Relaxed structures from a DFT study of Cu at the coincidence interface of Mo(110) with O-terminated α-quartz SiO2(0001)

They can include metastable forms and reference structures, such as a clean host or a free molecule. Learned potentials proposed many of the starting structures, and made any amorphous part.

A periodic cell (CuMo100O72Si30), relaxed in r2SCAN with the first 35 atoms held:
203
Lattice="-5.4572 7.7176 0 -11.8239 -5.1451 0 0.0711 -0.8247 23.7967" pbc="T T T"
Mo -11.497 -1.322 0.016
Mo -6.066 6.372 0.036
Mo -10.755 -3.882 0.142
Mo -14.227 -1.244 0.085
Mo -3.311 -1.147 0.101
Mo -9.755 1.146 0.109
Mo -10.728 4.047 0.104
Mo -8.928 -1.288 0.152
Mo -15.163 1.236 0.177
Mo -4.249 1.394 0.173
Mo -5.194 3.97 0.153
Si -12.531 -2.792 21.05
Si -7.523 -2.19 21.165
Si -2.848 -1.933 21.163
Si -14.877 1.474 21.179
Si -10.098 1.715 21.177
Si -5.642 1.717 21.191
O -11.284 -2.181 21.86
O -13.486 1.748 22.001
O -7.02 1.66 22.048
O -8.462 -3.113 22.134
O -4.182 -2.129 22.053
O -1.855 1.932 22.136
O -6.837 -1.115 22.19
O -10.925 0.724 22.181
O -9.459 2.805 22.216
O -1.784 -1.354 22.317
O -4.506 1.902 22.337
O -16.039 1.476 22.351
Mo -13.236 3.101 23.634
Mo -7.103 0.399 23.694
Mo -1.542 0.508 23.728
Mo -12.432 0.595 23.664
Mo -7.851 2.904 23.659
Mo -5.852 -2.061 23.792
Mo -11.584 2.621 2.147
Mo -11.58 -5.103 2.213
Mo -9.722 -2.566 2.228
Mo -13.32 0.014 2.231
Mo -10.665 0.045 2.247
Mo -5.202 0.038 2.212
Mo -14.247 2.584 2.199
Mo -8.794 2.592 2.16
Mo -6.12 2.619 2.206
Mo -3.337 2.593 2.226
Mo -9.715 5.157 2.219
Mo -7.019 5.183 2.212
Mo -12.468 -2.542 2.257
Mo -7.019 -2.51 2.253
Mo -7.889 -0.005 2.251
Mo -2.428 0.029 2.285
Mo -4.252 5.174 2.266
Mo -9.739 1.322 4.442
Mo -10.621 3.88 4.439
Mo -10.629 -3.842 4.467
Mo -14.265 -1.254 4.485
Mo -11.537 -1.28 4.481
Mo -6.078 -1.271 4.453
Mo -3.366 -1.255 4.47
Mo -8.832 -1.244 4.472
Mo -15.18 1.318 4.462
Mo -12.444 1.318 4.462
Mo -7.006 1.312 4.46
Mo -4.273 1.315 4.475
Mo -1.541 1.315 4.469
Mo -13.355 3.886 4.459
Mo -7.916 3.882 4.457
Mo -5.183 3.878 4.462
Mo -6.087 6.444 4.476
Mo -11.54 -5.103 6.686
Mo -12.445 -2.544 6.702
Mo -9.726 -2.549 6.702
Mo -6.995 -2.549 6.678
Mo -13.354 0.009 6.681
Mo -10.639 0.029 6.702
Mo -7.904 0.017 6.673
Mo -5.178 0.033 6.687
Mo -2.435 0.03 6.699
Mo -14.277 2.597 6.682
Mo -11.544 2.596 6.691
Mo -8.821 2.604 6.685
Mo -6.089 2.607 6.682
Mo -3.355 2.606 6.694
Mo -9.741 5.176 6.71
Mo -6.995 5.176 6.692
Mo -4.264 5.166 6.693
Mo -10.61 -3.817 8.93
Mo -14.275 -1.275 8.943
Mo -8.862 -1.251 8.913
Mo -3.375 -1.261 8.936
Mo -15.172 1.303 8.897
Mo -12.453 1.311 8.874
Mo -9.686 1.296 8.942
Mo -4.208 1.284 8.893
Mo -7.001 1.352 8.88
Mo -13.367 3.859 8.936
Mo -10.616 3.87 8.946
Mo -7.926 3.897 8.945
Mo -6.09 6.464 8.878
Mo -6.133 -1.263 8.966
Mo -11.549 -1.248 9.019
Mo -1.509 1.328 9.001
Mo -5.172 3.898 8.952
Cu -7.889 0.05 10.945
Mo -5.15 0.054 10.912
Mo -7.019 5.325 10.948
Mo -11.473 -5.126 11.023
Mo -7.108 -2.495 11.05
Mo -5.98 2.416 11.021
Mo -11.551 2.478 10.956
Mo -13.397 0.069 11.056
Mo -14.239 2.571 11.141
Mo -4.306 5.198 11.123
Mo -9.531 -2.472 11.181
Mo -10.807 0.024 11.199
Mo -2.262 0.08 11.183
Mo -3.516 2.533 11.201
Mo -8.844 2.708 11.267
Mo -9.777 4.934 11.279
O -10.196 -4.109 12.507
O -14.705 -0.965 12.49
O -4.114 -0.851 12.492
O -8.984 0.915 12.539
O -12.738 2.718 12.713
O -7.181 2.84 12.68
O -5.812 5.065 12.673
O -5.903 -2.798 12.797
O -10.096 -1.315 12.792
O -0.632 0.121 12.828
O -2.974 1.366 12.833
O -12.436 -0.019 12.874
Si -6.471 3.951 13.644
Si -13.585 -0.774 13.725
Si -9.27 -0.205 13.681
Si -3.688 0.182 13.692
Si -11.965 3.722 13.732
Si -11.164 -4.703 13.752
O -13.056 -2.168 14.294
O -15.753 1.771 14.29
O -7.986 -0.864 14.419
O -10.78 2.965 14.542
O -5.3 3.227 14.483
O -4.934 0.654 14.598
O -2.636 -0.544 14.667
O -7.525 4.597 14.671
O -7.581 -3.425 14.801
O -10.195 0.41 14.854
O -14.203 -0.071 15.03
O -11.493 -3.92 15.126
Si -5.393 1.942 15.456
Si -7.803 -2.014 15.557
Si -15.22 1.031 15.617
Si -10.534 1.784 15.624
Si -8.062 5.829 15.553
Si -12.508 -2.782 15.673
O -4.079 -2.297 16.035
O -6.89 1.711 15.983
O -4.656 5.52 16.386
O -9.119 -2.113 16.46
O -6.556 -1.717 16.522
O -11.859 1.544 16.486
O -11.69 -1.748 16.607
O -1.895 1.815 16.592
O -9.341 2.173 16.639
O -14.418 1.951 16.68
O -4.467 2.243 16.721
O -7.149 6.149 16.835
Si -5.13 -1.973 17.207
Si -7.878 1.892 17.245
Si -10.338 -1.898 17.482
Si -13.044 1.816 17.53
Si -3.101 2.324 17.549
Si -5.693 6.051 17.509
O -4.71 -0.612 17.959
O -11.562 -5.393 18.051
O -14.735 -1.312 18.079
O -7.806 0.542 18.138
O -7.466 3.145 18.176
O -12.788 3.191 18.346
O -10.567 4.514 18.257
O -10.129 -0.564 18.376
O -10.403 -3.145 18.487
O -13.093 0.608 18.596
O -3.248 1.378 18.841
O -5.787 5.068 18.772
Si -10.947 -4.463 19.208
Si -8.793 -0.172 19.208
Si -11.53 3.67 19.248
Si -13.92 -0.593 19.277
Si -4.088 0.076 19.27
Si -6.692 3.891 19.379
O -8.208 -1.516 19.87
O -10.853 2.37 19.91
O -12.977 -1.691 19.958
O -3.01 -0.874 19.98
O -15.19 2.573 20.037
O -5.659 2.938 20.15
O -12.131 -4.138 20.25
O -5.292 0.41 20.302
O -14.868 0.032 20.434
O -8.986 0.826 20.439
O -6.408 -3.132 20.512
O -7.751 4.435 20.473

A periodic cell (CuMo100O72Si30), relaxed in r2SCAN with the first 35 atoms held:
203
Lattice="-5.4572 7.7176 0 -11.8239 -5.1451 0 0.0711 -0.8247 23.7967" pbc="T T T"
Mo -11.497 -1.322 0.016
Mo -6.066 6.372 0.036
Mo -10.755 -3.882 0.142
Mo -14.227 -1.244 0.085
Mo -3.311 -1.147 0.101
Mo -9.755 1.146 0.109
Mo -10.728 4.047 0.104
Mo -8.928 -1.288 0.152
Mo -15.163 1.236 0.177
Mo -4.249 1.394 0.173
Mo -5.194 3.97 0.153
Si -12.531 -2.792 21.05
Si -7.523 -2.19 21.165
Si -2.848 -1.933 21.163
Si -14.877 1.474 21.179
Si -10.098 1.715 21.177
Si -5.642 1.717 21.191
O -11.284 -2.181 21.86
O -13.486 1.748 22.001
O -7.02 1.66 22.048
O -8.462 -3.113 22.134
O -4.182 -2.129 22.053
O -1.855 1.932 22.136
O -6.837 -1.115 22.19
O -10.925 0.724 22.181
O -9.459 2.805 22.216
O -1.784 -1.354 22.317
O -4.506 1.902 22.337
O -16.039 1.476 22.351
Mo -13.236 3.101 23.634
Mo -7.103 0.399 23.694
Mo -1.542 0.508 23.728
Mo -12.432 0.595 23.664
Mo -7.851 2.904 23.659
Mo -5.852 -2.061 23.792
Mo -11.591 2.615 2.148
Mo -11.583 -5.109 2.215
Mo -9.729 -2.569 2.231
Mo -13.325 0.011 2.236
Mo -10.672 0.042 2.245
Mo -5.205 0.034 2.208
Mo -14.252 2.584 2.204
Mo -8.796 2.588 2.159
Mo -6.122 2.614 2.207
Mo -3.34 2.59 2.228
Mo -9.717 5.154 2.216
Mo -7.02 5.179 2.213
Mo -12.471 -2.547 2.262
Mo -7.022 -2.515 2.252
Mo -7.895 -0.011 2.251
Mo -2.429 0.024 2.287
Mo -4.256 5.173 2.267
Mo -9.748 1.313 4.445
Mo -10.63 3.87 4.44
Mo -7.921 3.872 4.448
Mo -10.635 -3.843 4.482
Mo -14.28 -1.257 4.489
Mo -11.55 -1.282 4.493
Mo -6.087 -1.282 4.453
Mo -3.371 -1.265 4.465
Mo -8.838 -1.246 4.466
Mo -15.19 1.311 4.471
Mo -12.457 1.311 4.468
Mo -7.007 1.309 4.452
Mo -4.276 1.303 4.475
Mo -1.548 1.309 4.471
Mo -13.367 3.875 4.462
Mo -5.188 3.869 4.471
Mo -6.086 6.439 4.487
Mo -11.554 -5.111 6.704
Mo -9.738 -2.559 6.709
Mo -7.015 -2.563 6.674
Mo -12.466 -2.548 6.696
Mo -13.383 0.009 6.709
Mo -10.657 0.021 6.704
Mo -7.922 0.003 6.677
Mo -5.184 0.02 6.68
Mo -2.438 0.013 6.699
Mo -14.293 2.586 6.702
Mo -11.569 2.589 6.693
Mo -8.828 2.591 6.68
Mo -6.1 2.589 6.681
Mo -3.36 2.584 6.705
Mo -9.734 5.151 6.688
Mo -7.009 5.155 6.684
Mo -4.27 5.161 6.718
Mo -10.61 -3.78 8.93
Mo -14.289 -1.288 8.938
Mo -6.077 -1.3 8.906
Mo -3.381 -1.269 8.919
Mo -8.863 -1.228 8.919
Mo -12.488 1.302 8.892
Mo -9.746 1.301 8.927
Mo -7.024 1.317 8.9
Mo -4.22 1.261 8.9
Mo -10.642 3.865 8.933
Mo -6.117 6.408 8.903
Mo -11.571 -1.276 9.038
Mo -15.237 1.325 8.977
Mo -1.514 1.285 9.005
Mo -13.392 3.873 8.967
Mo -7.946 3.884 8.951
Mo -5.188 3.868 8.956
Cu -11.438 -5.2 10.833
Mo -11.56 2.48 10.947
Mo -7.875 -0.017 10.968
Mo -5.201 0.015 10.963
Mo -5.986 2.404 11.032
Mo -7.051 5.315 10.985
Mo -7.105 -2.41 11.093
Mo -13.443 0.084 11.054
Mo -4.308 5.034 11.113
Mo -10.827 -0.028 11.222
Mo -2.208 0.072 11.165
Mo -3.516 2.546 11.223
Mo -14.226 2.633 11.234
Mo -8.863 2.684 11.214
Mo -9.598 -2.544 11.26
Mo -9.806 4.972 11.252
O -14.681 -0.979 12.516
O -4.109 -0.859 12.504
O -0.49 0.191 12.592
O -8.86 0.825 12.6
O -7.209 2.986 12.622
O -9.888 -3.98 12.733
O -12.689 2.698 12.728
O -5.785 5.153 12.675
O -5.886 -2.81 12.804
O -10.182 -1.319 12.844
O -12.431 0.007 12.847
O -2.921 1.351 12.815
Si -11.091 -4.699 13.616
Si -6.438 4.015 13.633
Si -13.554 -0.764 13.73
Si -9.288 -0.279 13.736
Si -3.647 0.182 13.683
Si -11.902 3.694 13.744
O -15.772 1.712 14.203
O -13.013 -2.153 14.278
O -5.286 3.215 14.424
O -8.011 -0.965 14.45
O -10.69 2.939 14.514
O -2.582 -0.544 14.643
O -4.887 0.658 14.595
O -7.468 4.617 14.706
O -7.484 -3.494 14.861
O -10.175 0.392 14.895
O -11.532 -4.006 15.034
O -14.171 -0.055 15.031
Si -5.368 1.952 15.431
Si -12.475 -2.841 15.626
Si -7.773 -2.091 15.596
Si -15.22 1.053 15.562
Si -10.497 1.786 15.638
Si -8.029 5.852 15.566
O -4.05 -2.28 16.034
O -6.863 1.71 15.967
O -4.644 5.546 16.366
O -9.075 -2.228 16.509
O -6.533 -1.716 16.54
O -11.843 1.585 16.475
O -11.637 -1.824 16.568
O -1.88 1.804 16.558
O -14.413 1.982 16.626
O -9.309 2.17 16.655
O -4.446 2.277 16.691
O -7.136 6.182 16.858
Si -5.104 -1.981 17.214
Si -7.837 1.892 17.242
Si -10.314 -1.93 17.484
Si -13.052 1.836 17.498
Si -3.076 2.326 17.519
Si -5.666 6.07 17.504
O -4.69 -0.622 17.968
O -11.533 -5.376 18.05
O -14.71 -1.316 18.064
O -7.766 0.548 18.145
O -7.421 3.152 18.161
O -10.094 -0.559 18.322
O -12.795 3.201 18.337
O -10.548 4.495 18.252
O -10.415 -3.114 18.558
O -13.101 0.619 18.559
O -3.238 1.381 18.813
O -5.757 5.08 18.767
Si -10.948 -4.458 19.23
Si -8.78 -0.167 19.192
Si -11.533 3.669 19.241
Si -13.906 -0.586 19.261
Si -4.074 0.086 19.268
Si -6.668 3.906 19.373
O -8.216 -1.507 19.877
O -10.874 2.369 19.922
O -12.968 -1.683 19.958
O -3 -0.853 19.998
O -15.188 2.583 20.052
O -5.651 2.952 20.165
O -12.143 -4.15 20.265
O -5.286 0.421 20.292
O -14.856 0.04 20.42
O -8.993 0.836 20.419
O -6.406 -3.119 20.497
O -7.746 4.448 20.453

A periodic cell (CuMo100O72Si30), relaxed in r2SCAN with the first 35 atoms held:
203
Lattice="-5.4572 7.7176 0 -11.8239 -5.1451 0 0.0711 -0.8247 23.7967" pbc="T T T"
Mo -11.497 -1.322 0.016
Mo -6.066 6.372 0.036
Mo -10.755 -3.882 0.142
Mo -14.227 -1.244 0.085
Mo -3.311 -1.147 0.101
Mo -9.755 1.146 0.109
Mo -10.728 4.047 0.104
Mo -8.928 -1.288 0.152
Mo -15.163 1.236 0.177
Mo -4.249 1.394 0.173
Mo -5.194 3.97 0.153
Si -12.531 -2.792 21.05
Si -7.523 -2.19 21.165
Si -2.848 -1.933 21.163
Si -14.877 1.474 21.179
Si -10.098 1.715 21.177
Si -5.642 1.717 21.191
O -11.284 -2.181 21.86
O -13.486 1.748 22.001
O -7.02 1.66 22.048
O -8.462 -3.113 22.134
O -4.182 -2.129 22.053
O -1.855 1.932 22.136
O -6.837 -1.115 22.19
O -10.925 0.724 22.181
O -9.459 2.805 22.216
O -1.784 -1.354 22.317
O -4.506 1.902 22.337
O -16.039 1.476 22.351
Mo -13.236 3.101 23.634
Mo -7.103 0.399 23.694
Mo -1.542 0.508 23.728
Mo -12.432 0.595 23.664
Mo -7.851 2.904 23.659
Mo -5.852 -2.061 23.792
Mo -11.597 2.612 2.146
Mo -11.59 -5.111 2.214
Mo -9.736 -2.574 2.231
Mo -13.333 0.006 2.236
Mo -10.678 0.036 2.247
Mo -5.215 0.03 2.206
Mo -14.259 2.58 2.202
Mo -8.806 2.583 2.152
Mo -6.13 2.61 2.205
Mo -3.346 2.586 2.229
Mo -9.725 5.152 2.216
Mo -7.029 5.175 2.208
Mo -12.477 -2.549 2.253
Mo -7.034 -2.519 2.252
Mo -7.902 -0.013 2.251
Mo -2.436 0.021 2.284
Mo -4.262 5.168 2.265
Mo -9.765 1.305 4.444
Mo -10.647 3.859 4.433
Mo -7.936 3.869 4.448
Mo -10.653 -3.849 4.478
Mo -14.286 -1.267 4.488
Mo -11.563 -1.287 4.489
Mo -8.856 -1.261 4.47
Mo -6.104 -1.289 4.452
Mo -3.389 -1.269 4.459
Mo -15.202 1.301 4.474
Mo -12.476 1.304 4.467
Mo -7.03 1.301 4.45
Mo -4.294 1.299 4.469
Mo -1.559 1.297 4.477
Mo -13.38 3.868 4.461
Mo -5.203 3.861 4.457
Mo -6.102 6.429 4.476
Mo -11.569 -5.143 6.696
Mo -12.479 -2.572 6.719
Mo -9.765 -2.579 6.718
Mo -7.03 -2.579 6.668
Mo -13.399 -0.007 6.7
Mo -10.687 0.006 6.709
Mo -7.949 -0.012 6.674
Mo -5.209 0.011 6.676
Mo -2.465 0.007 6.691
Mo -14.322 2.583 6.703
Mo -11.587 2.571 6.694
Mo -8.862 2.574 6.681
Mo -6.121 2.574 6.669
Mo -3.399 2.583 6.686
Mo -9.762 5.135 6.671
Mo -7.027 5.145 6.675
Mo -4.3 5.148 6.709
Mo -3.418 -1.352 8.903
Mo -8.89 -1.254 8.901
Mo -6.113 -1.328 8.886
Mo -4.263 1.24 8.896
Mo -15.227 1.28 8.923
Mo -12.517 1.302 8.92
Mo -9.771 1.277 8.937
Mo -7.059 1.311 8.885
Mo -1.531 1.332 8.896
Mo -10.657 3.833 8.936
Mo -7.976 3.835 8.929
Mo -5.215 3.875 8.92
Mo -6.169 6.432 8.905
Mo -10.661 -3.853 9.013
Mo -14.315 -1.299 8.961
Mo -13.419 3.842 8.963
Mo -11.583 -1.274 9.051
Cu -2.527 -0.001 10.87
Mo -11.618 -5.242 10.978
Mo -7.126 -2.499 11.017
Mo -7.823 -0.001 10.996
Mo -5.353 -0.03 10.987
Mo -6.013 2.503 10.976
Mo -13.51 0.07 11.067
Mo -11.552 2.466 11.059
Mo -7.073 5.123 11.059
Mo -4.338 5.149 11.149
Mo -10.891 -0.061 11.232
Mo -8.98 2.437 11.216
Mo -3.597 2.475 11.195
Mo -9.644 5.195 11.173
Mo -9.545 -2.529 11.289
Mo -14.296 2.599 11.282
O -14.735 -1.047 12.516
O -7.276 3.324 12.451
O -11.367 4.493 12.549
O -4.477 -0.982 12.626
O -2.985 1.168 12.635
O -12.068 -4.744 12.791
O -10.022 -1.195 12.821
O -12.42 -0.228 12.793
O -8.54 0.933 12.754
O -12.768 2.436 12.834
O -5.747 5.265 12.799
O -9.67 -3.852 12.882
Si -3.654 0.048 13.594
Si -13.582 -0.9 13.713
Si -11.954 3.516 13.736
Si -6.403 4.058 13.655
Si -10.835 -4.552 13.804
Si -9.117 -0.211 13.761
O -13.078 -2.287 14.321
O -15.594 1.801 14.303
O -5.304 3.059 14.263
O -2.523 -0.728 14.445
O -7.887 -0.976 14.476
O -10.69 2.885 14.533
O -4.717 0.594 14.687
O -7.452 -3.512 14.831
O -10.064 0.381 14.918
O -7.374 4.494 14.852
O -14.141 -0.129 15.011
O -11.334 -3.892 15.206
Si -5.283 1.908 15.404
Si -7.977 5.818 15.549
Si -7.729 -2.124 15.605
Si -15.128 1.002 15.608
Si -12.432 -2.818 15.701
Si -10.423 1.759 15.667
O -3.999 -2.276 16.047
O -6.754 1.651 15.999
O -4.608 5.533 16.353
O -9.065 -2.224 16.477
O -11.741 1.53 16.539
O -6.504 -1.802 16.586
O -11.639 -1.716 16.589
O -9.215 2.187 16.639
O -4.349 2.394 16.607
O -1.793 1.777 16.662
O -14.316 1.887 16.691
O -7.085 6.267 16.81
Si -5.051 -1.988 17.229
Si -7.754 1.884 17.244
Si -10.291 -1.896 17.468
Si -3.038 2.359 17.526
Si -5.63 6.089 17.483
Si -12.953 1.807 17.553
O -11.465 -5.373 18.038
O -4.67 -0.605 17.956
O -14.651 -1.275 18.051
O -7.356 3.158 18.147
O -7.712 0.557 18.172
O -10.045 -0.531 18.304
O -12.728 3.218 18.319
O -10.466 4.511 18.297
O -10.407 -3.088 18.535
O -13.01 0.633 18.656
O -3.289 1.429 18.817
O -5.751 5.107 18.752
Si -10.921 -4.437 19.221
Si -8.746 -0.155 19.198
Si -11.487 3.689 19.25
Si -13.879 -0.569 19.28
Si -4.077 0.103 19.269
Si -6.642 3.923 19.371
O -8.208 -1.509 19.875
O -10.855 2.375 19.92
O -12.97 -1.683 19.973
O -3.005 -0.831 20.01
O -15.171 2.605 20.063
O -12.133 -4.138 20.243
O -5.638 2.972 20.183
O -5.3 0.424 20.284
O -14.866 0.046 20.411
O -8.985 0.835 20.429
O -7.741 4.461 20.433
O -6.397 -3.114 20.505

A periodic cell (CuMo100O72Si30), relaxed in r2SCAN with the first 35 atoms held:
203
Lattice="-5.4572 7.7176 0 -11.8239 -5.1451 0 0.0711 -0.8247 23.7967" pbc="T T T"
Mo -11.497 -1.322 0.016
Mo -6.066 6.372 0.036
Mo -10.755 -3.882 0.142
Mo -14.227 -1.244 0.085
Mo -3.311 -1.147 0.101
Mo -9.755 1.146 0.109
Mo -10.728 4.047 0.104
Mo -8.928 -1.288 0.152
Mo -15.163 1.236 0.177
Mo -4.249 1.394 0.173
Mo -5.194 3.97 0.153
Si -12.531 -2.792 21.05
Si -7.523 -2.19 21.165
Si -2.848 -1.933 21.163
Si -14.877 1.474 21.179
Si -10.098 1.715 21.177
Si -5.642 1.717 21.191
O -11.284 -2.181 21.86
O -13.486 1.748 22.001
O -7.02 1.66 22.048
O -8.462 -3.113 22.134
O -4.182 -2.129 22.053
O -1.855 1.932 22.136
O -6.837 -1.115 22.19
O -10.925 0.724 22.181
O -9.459 2.805 22.216
O -1.784 -1.354 22.317
O -4.506 1.902 22.337
O -16.039 1.476 22.351
Mo -13.236 3.101 23.634
Mo -7.103 0.399 23.694
Mo -1.542 0.508 23.728
Mo -12.432 0.595 23.664
Mo -7.851 2.904 23.659
Mo -5.852 -2.061 23.792
Mo -11.586 2.621 2.146
Mo -11.58 -5.103 2.212
Mo -9.724 -2.565 2.226
Mo -13.323 0.016 2.229
Mo -10.666 0.045 2.245
Mo -7.89 -0.002 2.249
Mo -5.2 0.038 2.209
Mo -14.248 2.589 2.197
Mo -8.792 2.596 2.154
Mo -6.117 2.62 2.205
Mo -3.336 2.595 2.227
Mo -9.713 5.159 2.215
Mo -7.017 5.186 2.21
Mo -12.467 -2.541 2.256
Mo -7.019 -2.509 2.25
Mo -2.426 0.03 2.281
Mo -4.251 5.176 2.264
Mo -6.077 -1.272 4.449
Mo -9.74 1.321 4.441
Mo -10.622 3.88 4.436
Mo -7.915 3.882 4.448
Mo -10.629 -3.836 4.474
Mo -14.265 -1.252 4.483
Mo -11.543 -1.276 4.477
Mo -3.364 -1.253 4.464
Mo -8.83 -1.246 4.463
Mo -15.177 1.318 4.466
Mo -12.45 1.323 4.456
Mo -7.007 1.312 4.452
Mo -4.269 1.316 4.473
Mo -1.544 1.315 4.46
Mo -13.362 3.891 4.46
Mo -5.183 3.878 4.462
Mo -6.085 6.448 4.477
Mo -11.54 -5.089 6.687
Mo -6.995 -2.553 6.669
Mo -12.446 -2.532 6.712
Mo -9.737 -2.527 6.723
Mo -13.342 0.012 6.695
Mo -10.637 0.038 6.67
Mo -7.901 0.018 6.666
Mo -5.179 0.035 6.68
Mo -2.429 0.038 6.697
Mo -14.277 2.601 6.681
Mo -11.549 2.606 6.681
Mo -8.817 2.609 6.679
Mo -6.089 2.609 6.678
Mo -3.355 2.608 6.694
Mo -9.723 5.169 6.684
Mo -6.989 5.177 6.686
Mo -4.264 5.18 6.688
Mo -10.59 -3.824 8.926
Mo -14.31 -1.261 8.91
Mo -8.846 -1.251 8.896
Mo -6.073 -1.28 8.899
Mo -3.356 -1.248 8.912
Mo -15.176 1.317 8.89
Mo -12.465 1.309 8.867
Mo -9.732 1.279 8.897
Mo -7.015 1.341 8.892
Mo -4.215 1.284 8.89
Mo -13.363 3.874 8.946
Mo -10.618 3.867 8.938
Mo -7.927 3.891 8.941
Mo -5.168 3.905 8.939
Mo -6.081 6.472 8.866
Cu -11.588 -1.273 9.043
Mo -1.496 1.372 9.012
Mo -7.897 -0.004 10.948
Mo -5.193 0.042 10.938
Mo -6.994 5.328 10.931
Mo -11.473 -5.115 11.01
Mo -13.384 0.049 10.999
Mo -11.504 2.446 10.966
Mo -5.972 2.435 11.037
Mo -7.118 -2.397 11.097
Mo -14.208 2.585 11.148
Mo -4.277 5.211 11.117
Mo -9.547 -2.498 11.213
Mo -10.715 0.117 11.203
Mo -2.257 0.094 11.17
Mo -3.511 2.546 11.195
Mo -8.783 2.777 11.272
Mo -9.754 4.967 11.259
O -10.196 -4.139 12.505
O -14.707 -0.967 12.486
O -4.114 -0.837 12.491
O -8.957 0.792 12.575
O -12.713 2.689 12.709
O -7.189 2.841 12.716
O -5.798 5.06 12.658
O -5.889 -2.826 12.779
O -12.418 -0.054 12.814
O -0.641 0.122 12.815
O -2.967 1.377 12.82
O -10.143 -1.412 12.869
Si -6.462 3.968 13.649
Si -11.178 -4.712 13.748
Si -13.571 -0.766 13.698
Si -9.316 -0.313 13.741
Si -3.684 0.201 13.686
Si -11.937 3.693 13.723
O -13.062 -2.155 14.297
O -15.782 1.758 14.294
O -8.004 -0.913 14.477
O -10.743 2.938 14.524
O -5.294 3.252 14.499
O -4.938 0.675 14.58
O -2.642 -0.518 14.676
O -7.517 4.629 14.663
O -7.541 -3.466 14.811
O -10.22 0.378 14.88
O -14.167 -0.032 15
O -11.501 -3.921 15.116
Si -5.387 1.954 15.453
Si -7.792 -2.075 15.591
Si -15.209 1.034 15.611
Si -10.525 1.773 15.63
Si -8.054 5.85 15.555
Si -12.504 -2.775 15.668
O -4.064 -2.293 16.045
O -6.882 1.716 15.981
O -4.628 5.51 16.399
O -9.108 -2.2 16.49
O -11.855 1.57 16.491
O -11.672 -1.75 16.599
O -6.55 -1.751 16.551
O -1.883 1.821 16.597
O -9.33 2.155 16.642
O -14.414 1.964 16.672
O -4.457 2.235 16.719
O -7.127 6.162 16.828
Si -5.114 -1.986 17.222
Si -7.864 1.891 17.246
Si -10.332 -1.911 17.489
Si -13.046 1.828 17.53
Si -5.675 6.052 17.509
Si -3.094 2.323 17.55
O -4.706 -0.619 17.967
O -11.548 -5.39 18.05
O -14.733 -1.312 18.08
O -7.78 0.547 18.146
O -7.459 3.153 18.17
O -10.104 -0.558 18.349
O -10.545 4.499 18.268
O -12.791 3.201 18.352
O -10.429 -3.125 18.528
O -13.095 0.611 18.588
O -3.244 1.378 18.842
O -5.784 5.074 18.776
Si -10.954 -4.464 19.221
Si -8.78 -0.169 19.203
Si -13.916 -0.591 19.275
Si -4.085 0.077 19.274
Si -11.528 3.669 19.253
Si -6.69 3.895 19.378
O -8.208 -1.514 19.871
O -10.865 2.364 19.916
O -12.973 -1.69 19.956
O -3.005 -0.872 19.983
O -15.191 2.576 20.042
O -5.66 2.938 20.149
O -12.141 -4.149 20.262
O -5.289 0.41 20.303
O -14.864 0.033 20.432
O -8.988 0.83 20.432
O -6.403 -3.126 20.512
O -7.751 4.436 20.471
